Relaxed surfaces of Zr4AlN2 (Cmcm)

Miller indices refer to the conventional cell with roughly a = 3.4 Å, b = 11.4 Å, c = 11.7 Å. A slab's termination, or an adsorbate's site, needn't be the most stable one. Unless it was free, the lattice is the bulk crystal's, which may come from another functional.

A (110) slab with Al3Zr12 beyond the crystal's formula (Al16N26Zr64), relaxed in r2SCAN:
106
Lattice="5.8721 0 0 0 23.3863 0 0 0 27.3909" pbc="T T F"
Zr 0.666 8.511 7.547
Zr 0.582 20.489 7.688
N 0.892 6.497 7.843
Zr 2.075 4.777 8.009
Zr 2.166 1.146 8.091
Zr 2.187 13.019 8.116
Zr 2.193 16.228 8.125
Al 3.74 8.852 8.165
Al 3.657 20.462 8.163
Al 5.782 14.635 8.578
Al 0.126 2.916 8.78
Zr 4.998 5.912 9.027
Zr 4.902 11.667 9.085
Zr 4.919 17.613 9.086
Zr 4.944 23.312 9.076
Zr 1.932 10.477 9.678
Zr 1.916 18.752 9.716
Zr 1.973 7.099 9.759
Zr 1.934 22.132 9.75
N 3.041 0.723 10.042
N 3.025 5.109 9.985
N 3.033 12.44 10.062
N 3.036 16.788 10.066
Zr 3.607 2.93 10.155
Zr 3.652 14.618 10.277
Zr 5.297 8.779 10.592
Zr 5.311 20.459 10.58
N 0.018 6.562 10.904
N 5.867 10.988 10.888
N 5.863 18.236 10.936
N 0 22.678 10.937
Zr 1.092 12.983 11.125
Zr 1.092 16.251 11.145
Zr 1.13 1.263 11.163
Zr 1.137 4.564 11.171
Al 2.776 8.823 11.788
Al 2.778 20.44 11.775
Zr 3.919 0.029 12.092
Zr 3.93 5.813 12.078
Zr 3.891 11.73 12.103
Zr 3.898 17.51 12.11
Al 5.105 2.93 12.45
Al 5.123 14.608 12.542
Zr 0.864 7.037 12.886
Zr 0.839 10.515 12.878
Zr 0.853 18.735 12.908
Zr 0.859 22.181 12.911
N 2.008 0.719 13.246
N 2.018 5.127 13.236
N 2 12.412 13.238
N 1.99 16.82 13.254
Zr 2.551 2.923 13.408
Zr 2.518 14.613 13.399
Zr 4.383 8.773 13.992
Zr 4.351 20.463 13.983
N 4.912 6.567 14.137
N 4.894 22.667 14.145
N 4.902 10.974 14.153
N 4.883 18.259 14.155
Zr 0.171 1.206 14.48
Zr 0.176 4.651 14.483
Zr 0.19 12.871 14.513
Zr 0.165 16.35 14.505
Al 1.778 8.778 14.849
Al 1.796 20.457 14.941
Zr 3.003 5.876 15.281
Zr 3.01 11.657 15.288
Zr 2.971 17.574 15.313
Zr 2.982 23.358 15.299
Al 4.123 2.946 15.616
Al 4.125 14.563 15.603
Zr 5.809 7.136 16.246
Zr 5.764 18.822 16.219
Zr 5.771 22.124 16.228
Zr 5.809 10.403 16.266
N 1.029 0.709 16.454
N 1.039 5.15 16.455
N 1.034 12.399 16.503
N 1.011 16.824 16.487
Zr 1.591 2.927 16.811
Zr 1.605 14.608 16.799
Zr 3.25 8.768 17.114
Zr 3.295 20.456 17.236
N 3.865 6.599 17.325
N 3.868 10.946 17.329
N 3.861 22.664 17.349
N 3.876 18.278 17.406
Zr 4.968 1.254 17.64
Zr 4.928 16.288 17.632
Zr 4.985 4.635 17.675
Zr 4.969 12.91 17.713
Zr 1.958 0.074 18.314
Zr 1.983 5.773 18.305
Zr 2 11.719 18.306
Zr 1.903 17.474 18.364
Al 0.903 20.47 18.611
Al 1.119 8.751 18.813
Al 3.245 2.924 19.228
Al 3.162 14.535 19.226
Zr 4.709 7.158 19.266
Zr 4.714 10.367 19.275
Zr 4.736 22.24 19.299
Zr 4.827 18.609 19.382
N 0.137 16.889 19.548
Zr 0.448 2.897 19.703
Zr 0.364 14.876 19.844

A (110) slab with Al3Zr10 beyond the crystal's formula (Al16N26Zr62), relaxed in r2SCAN:
104
Lattice="5.8721 0 0 0 23.3863 0 0 0 27.3909" pbc="T T F"
Zr 0.65 9.001 7.579
N 0.875 11.008 7.867
Zr 2.06 12.729 8.03
Zr 2.224 1.477 8.109
Zr 2.201 4.519 8.149
Zr 2.21 16.226 8.078
Al 3.733 8.681 8.209
Al 3.899 20.48 8.378
Al 5.726 2.967 8.574
Al 0.077 14.575 8.746
Zr 4.884 0.06 9.138
Zr 4.89 5.887 9.136
Zr 4.985 11.595 9.054
Zr 4.915 17.513 9.085
Zr 1.926 18.779 9.576
Zr 1.931 22.231 9.583
Zr 1.922 7.043 9.718
Zr 1.957 10.422 9.792
N 3.013 12.407 10.001
N 3.014 16.816 10.021
N 3.016 0.778 10.077
N 3.03 5.102 10.123
Zr 3.608 14.583 10.178
Zr 3.657 2.946 10.33
Zr 5.292 8.748 10.643
Zr 5.349 20.486 10.71
N 0.006 18.264 10.846
N 5.861 6.544 10.945
N 0.008 10.962 10.939
N 0.001 22.705 10.876
Zr 1.118 16.278 11.108
Zr 1.113 1.303 11.15
Zr 1.097 4.559 11.186
Zr 1.116 12.962 11.17
Al 2.742 20.497 11.616
Al 2.768 8.702 11.82
Zr 3.902 0.023 12.117
Zr 3.924 11.711 12.104
Zr 3.914 17.527 12.057
Zr 3.89 5.818 12.163
Al 5.113 14.622 12.456
Al 5.133 2.92 12.571
Zr 0.876 18.738 12.846
Zr 0.84 7.022 12.938
Zr 0.869 10.486 12.923
Zr 0.869 22.214 12.872
N 2.001 0.727 13.246
N 2.007 12.409 13.242
N 2.017 16.825 13.193
N 1.991 5.12 13.288
Zr 2.538 14.627 13.371
Zr 2.543 2.919 13.48
Zr 4.359 20.467 13.911
Zr 4.363 8.759 14.02
N 4.894 10.978 14.149
N 4.91 18.266 14.103
N 4.901 22.659 14.144
N 4.885 6.562 14.198
Zr 0.16 1.173 14.519
Zr 0.153 4.649 14.545
Zr 0.161 12.9 14.468
Zr 0.19 16.365 14.453
Al 1.768 20.466 14.819
Al 1.788 8.764 14.935
Zr 3.012 17.568 15.228
Zr 2.987 5.859 15.334
Zr 2.978 11.675 15.287
Zr 2.999 23.363 15.274
Al 4.133 14.685 15.571
Al 4.16 2.89 15.775
Zr 5.786 10.424 16.221
Zr 5.804 18.827 16.205
Zr 5.788 22.084 16.241
Zr 5.783 7.108 16.283
N 1.041 16.842 16.446
N 1.028 0.681 16.515
N 1.023 5.123 16.545
N 1.021 12.425 16.452
Zr 1.552 2.9 16.681
Zr 1.609 14.639 16.748
Zr 3.244 20.44 17.061
Zr 3.294 8.804 17.213
N 3.871 18.284 17.268
N 3.885 22.609 17.314
N 3.887 6.571 17.37
N 3.888 10.979 17.39
Zr 4.944 12.964 17.599
Zr 4.979 16.344 17.673
Zr 4.971 1.155 17.808
Zr 4.975 4.607 17.814
Zr 1.987 5.874 18.306
Zr 1.917 11.791 18.337
Zr 2.011 17.499 18.255
Zr 2.017 23.326 18.253
Al 0.952 8.811 18.645
Al 1.175 20.42 18.817
Al 3.003 2.906 19.013
Al 3.169 14.705 19.182
Zr 4.7 18.867 19.242
Zr 4.692 7.16 19.313
Zr 4.677 21.91 19.282
Zr 4.841 10.657 19.361
N 0.154 12.378 19.524
Zr 0.38 14.386 19.812
